Relaxed structures: Fm-3m Al(111) on R-3c Al2O3(11-23)

12 cells of Al(111) on 2 of Al2O3(11-23), with [01-1] along [1-100]; the film is strained by +1.1% and −2.5% in the plane and +0.8% along its normal. The learned potential PET-MAD placed the film on the substrate, for up to three pairs of terminations. DFT then relaxed up to 6 Å on each side of the interface, with the rest of the substrate held and the rest of the film rigid, and the same atoms of each slab alone.

The interface (Al136O96), relaxed in r2SCAN+rVV10:
232
Lattice="2.2049 7.9246 0 -10.229 0 0 0 0 43.2" pbc="T T F"
Al -5.813 0.337 6.859
Al -0.699 0.337 6.859
O -7.489 0.616 6.869
O -2.375 0.616 6.869
O -6.798 3.357 7.029
O -1.683 3.357 7.029
O -4.039 3.881 7.14
O 1.076 3.881 7.14
O -6.132 5.739 7.054
O -1.018 5.739 7.054
Al -7.748 4.957 7.214
Al -2.634 4.957 7.214
O -3.515 6.601 7.286
O 1.599 6.601 7.286
O -9.819 1.463 7.367
O -4.705 1.463 7.367
Al -8.183 2.3 7.354
Al -3.068 2.3 7.354
Al -5.519 4.222 8.045
Al -0.405 4.222 8.045
Al -5.453 6.993 8.067
Al -0.339 6.993 8.067
O -7.453 4.918 9.038
O -2.339 4.918 9.038
Al -4.86 1.388 9.227
Al 0.255 1.388 9.227
O -8.221 2.165 9.196
O -3.106 2.165 9.196
O -6.737 7.645 9.175
O -1.623 7.645 9.175
O -6.328 0.231 9.3
O -1.214 0.231 9.3
O -4.831 5.72 9.341
O 0.283 5.72 9.341
Al -8.204 6.515 9.42
Al -3.09 6.515 9.42
O -5.661 3.009 9.514
O -0.547 3.009 9.514
Al -7.439 3.528 10.182
Al -2.324 3.528 10.182
Al -7.76 0.737 10.411
Al -2.645 0.737 10.411
O -9.59 1.24 11.076
O -4.476 1.24 11.076
O -8.905 4.016 11.234
O -3.791 4.016 11.234
Al -4.905 5.634 11.235
Al 0.209 5.634 11.235
O -8.23 6.443 11.234
O -3.115 6.443 11.234
O -7.023 2.07 11.468
O -1.909 2.07 11.468
Al -5.233 2.879 11.467
Al -0.119 2.879 11.467
O -6.348 4.497 11.468
O -1.233 4.497 11.468
O -5.673 7.27 11.637
O -0.558 7.27 11.637
Al -7.463 7.768 12.275
Al -2.348 7.768 12.275
Al -7.79 5.013 12.508
Al -2.676 5.013 12.508
O -4.466 5.512 13.145
O 0.649 5.512 13.145
O -5.995 0.361 13.315
O -0.881 0.361 13.315
Al -7.11 1.978 13.315
Al -1.996 1.978 13.315
O -5.32 2.788 13.315
O -0.206 2.788 13.315
O -8.553 0.841 13.549
O -3.438 0.841 13.549
O -7.023 6.339 13.549
O -1.909 6.339 13.549
Al -5.233 7.148 13.548
Al -0.119 7.148 13.548
O -7.878 3.615 13.718
O -2.763 3.615 13.718
Al -4.553 4.113 14.355
Al 0.561 4.113 14.355
Al -4.881 1.358 14.588
Al 0.234 1.358 14.588
O -6.671 1.856 15.226
O -1.556 1.856 15.226
O -5.995 4.63 15.395
O -0.881 4.63 15.395
Al -7.11 6.247 15.396
Al -1.996 6.247 15.396
O -5.32 7.057 15.395
O -0.206 7.057 15.395
O -9.228 2.683 15.629
O -4.114 2.683 15.629
Al -7.438 3.492 15.628
Al -2.323 3.492 15.628
O -8.553 5.11 15.629
O -3.438 5.11 15.629
O -7.878 7.884 15.798
O -2.763 7.884 15.798
Al -6.758 0.457 16.436
Al -1.643 0.457 16.436
Al -4.881 5.627 16.669
Al 0.234 5.627 16.669
O -6.671 6.125 17.307
O -1.556 6.125 17.307
O -8.2 0.974 17.476
O -3.086 0.974 17.476
Al -9.315 2.592 17.477
Al -4.201 2.592 17.477
O -7.525 3.401 17.476
O -2.411 3.401 17.476
O -5.646 1.452 17.724
O -0.517 1.453 17.715
O -4.12 6.959 17.712
O 1.01 6.956 17.707
Al -7.428 7.763 17.735
Al -2.327 7.758 17.704
O -4.969 4.225 17.877
O 0.149 4.223 17.883
Al -6.766 4.725 18.515
Al -1.654 4.735 18.529
Al -1.956 1.979 18.732
Al -7.103 1.951 18.777
O -3.749 2.477 19.393
O -8.857 2.462 19.452
O -8.209 5.252 19.535
O -3.098 5.254 19.542
Al 0.929 6.843 19.538
Al -4.188 6.856 19.563
O -7.515 7.689 19.614
O -2.425 7.671 19.557
O -6.315 3.27 19.785
O -1.214 3.282 19.776
Al -4.529 4.117 19.77
Al 0.578 4.106 19.782
O -5.647 5.744 19.774
O -0.539 5.752 19.775
O -2.066 0.561 19.927
O -7.181 0.573 20.041
Al -3.836 1.072 20.525
Al -8.996 1.135 20.754
Al -7.055 6.248 20.849
Al -1.931 6.239 20.889
O -3.722 6.695 21.52
O 1.358 6.707 21.5
Al -1.206 3.183 21.636
Al -6.31 3.252 21.622
O -4.683 4.029 21.575
O 0.419 4.04 21.574
O -5.228 1.5 21.689
O -0.241 1.55 21.686
Al -1.611 0.411 21.791
Al -6.71 0.392 21.9
O -1.188 7.643 21.9
O -2.649 1.976 22.042
O -7.191 4.814 21.985
O -2.058 4.778 21.991
O -6.282 7.537 21.998
O -7.645 2.058 22.136
Al -3.724 5.121 22.546
Al 1.348 5.154 22.546
Al -4.005 1.187 23.096
Al -6.472 7.408 23.905
Al -7.956 2.224 24.029
Al -6.004 0.247 24.768
Al -0.28 1.483 24.784
Al -7.154 4.835 24.835
Al 1.037 6.859 24.777
Al -5.138 2.875 24.874
Al -2.398 3.468 24.929
Al 0.348 4.133 24.852
Al -4.49 5.57 24.931
Al -1.668 6.228 24.875
Al -1.546 0.473 27.119
Al -9.016 1.115 27.132
Al -6.321 1.778 27.1
Al -8.276 3.744 27.137
Al -7.567 6.424 27.118
Al -2.078 7.745 27.137
Al -3.545 2.433 27.164
Al -0.783 3.075 27.19
Al -5.576 4.423 27.186
Al -2.802 5.083 27.176
Al -0.06 5.745 27.154
Al -4.844 7.084 27.16
Al -10.174 0.005 29.446
Al -7.433 0.666 29.446
Al -4.692 1.326 29.446
Al -1.951 1.986 29.446
Al -9.439 2.647 29.446
Al -6.698 3.307 29.446
Al -3.957 3.967 29.446
Al -1.216 4.628 29.446
Al -8.704 5.288 29.446
Al -5.963 5.949 29.446
Al -3.222 6.609 29.446
Al -0.481 7.269 29.446
Al -5.851 0.225 31.761
Al -3.11 0.886 31.761
Al -0.369 1.546 31.761
Al -7.857 2.206 31.761
Al -5.116 2.867 31.761
Al -2.375 3.527 31.761
Al 0.366 4.188 31.761
Al -7.122 4.848 31.761
Al -4.381 5.508 31.761
Al -1.64 6.169 31.761
Al 1.101 6.829 31.761
Al -6.387 7.489 31.761
Al -1.554 0.455 34.069
Al -9.042 1.116 34.069
Al -6.301 1.776 34.069
Al -3.56 2.437 34.069
Al -0.819 3.097 34.069
Al -8.307 3.757 34.069
Al -5.566 4.418 34.069
Al -2.825 5.078 34.069
Al -0.084 5.739 34.069
Al -7.572 6.399 34.069
Al -4.831 7.059 34.069
Al -2.09 7.72 34.069
Al -10.211 0.016 36.399
Al -7.47 0.676 36.399
Al -4.729 1.337 36.399
Al -1.988 1.997 36.399
Al -9.476 2.657 36.399
Al -6.735 3.318 36.399
Al -3.994 3.978 36.399
Al -1.253 4.639 36.399
Al -8.741 5.299 36.399
Al -6 5.959 36.399
Al -3.259 6.62 36.399
Al -0.518 7.28 36.399

The strained slab of Fm-3m Al(111) alone (Al72), relaxed in r2SCAN+rVV10:
72
Lattice="2.2049 7.9246 0 -10.229 0 0 0 0 25.6" pbc="T T F"
Al -5.924 0.264 6.987
Al -3.183 0.924 6.987
Al -0.442 1.585 6.987
Al -7.93 2.245 6.987
Al -5.189 2.905 6.987
Al -2.449 3.566 6.987
Al 0.293 4.226 6.987
Al -7.196 4.887 6.987
Al -4.455 5.547 6.987
Al -1.714 6.207 6.987
Al 1.028 6.868 6.987
Al -6.461 7.528 6.987
Al -1.608 0.478 9.354
Al -9.097 1.139 9.354
Al -6.356 1.799 9.354
Al -3.614 2.46 9.354
Al -0.873 3.12 9.354
Al -8.361 3.78 9.354
Al -5.62 4.441 9.354
Al -2.88 5.101 9.354
Al -0.138 5.761 9.354
Al -7.627 6.422 9.354
Al -4.886 7.082 9.354
Al -2.145 7.743 9.354
Al -0.028 0.04 11.642
Al -7.516 0.701 11.642
Al -4.775 1.361 11.642
Al -2.034 2.021 11.642
Al 0.707 2.682 11.642
Al -6.781 3.342 11.642
Al -4.04 4.002 11.642
Al -1.299 4.663 11.642
Al 1.442 5.323 11.642
Al -6.046 5.984 11.642
Al -3.305 6.644 11.642
Al -0.564 7.304 11.642
Al -5.934 0.26 13.957
Al -3.192 0.921 13.957
Al -0.452 1.581 13.957
Al -7.94 2.241 13.957
Al -5.199 2.902 13.957
Al -2.458 3.562 13.957
Al 0.283 4.223 13.957
Al -7.205 4.883 13.957
Al -4.464 5.543 13.957
Al -1.723 6.204 13.957
Al 1.018 6.864 13.957
Al -6.47 7.524 13.957
Al -1.637 0.49 16.265
Al -9.125 1.151 16.265
Al -6.384 1.811 16.265
Al -3.643 2.472 16.265
Al -0.902 3.132 16.265
Al -8.39 3.792 16.265
Al -5.649 4.453 16.265
Al -2.908 5.113 16.265
Al -0.167 5.774 16.265
Al -7.655 6.434 16.265
Al -4.914 7.094 16.265
Al -2.173 7.755 16.265
Al -0.064 0.051 18.596
Al -7.552 0.711 18.596
Al -4.811 1.372 18.596
Al -2.07 2.032 18.596
Al 0.671 2.692 18.596
Al -6.817 3.353 18.596
Al -4.076 4.013 18.596
Al -1.335 4.674 18.596
Al 1.406 5.334 18.596
Al -6.082 5.994 18.596
Al -3.341 6.655 18.596
Al -0.6 7.315 18.596
